Relaxed crystal structures

Cd2P2Se6 (R-3), relaxed in rev-vdW-DF2:
{"group": "R-3", "cell": {"a": 6.55, "c": 19.973}, "sites": [["Cd", "6c", 0, 0, 0.1771], ["P", "6c", 0, 0, 0.4429], ["Se", "18f", 0.0238, 0.336, 0.5894]]}

GaSiSe3 (R-3), relaxed in rev-vdW-DF2:
{"group": "R-3", "cell": {"a": 6.362, "c": 19.799}, "sites": [["Ga", "6c", 0, 0, 0.1669], ["Si", "6c", 0, 0, 0.4424], ["Se", "18f", -0.0007, 0.351, 0.5855]]}

AlSiTe3 (R-3), relaxed in rev-vdW-DF2:
{"group": "R-3", "cell": {"a": 6.887, "c": 21.098}, "sites": [["Al", "6c", 0, 0, 0.1663], ["Si", "6c", 0, 0, 0.4455], ["Te", "18f", -0.0018, 0.3559, 0.5847]]}
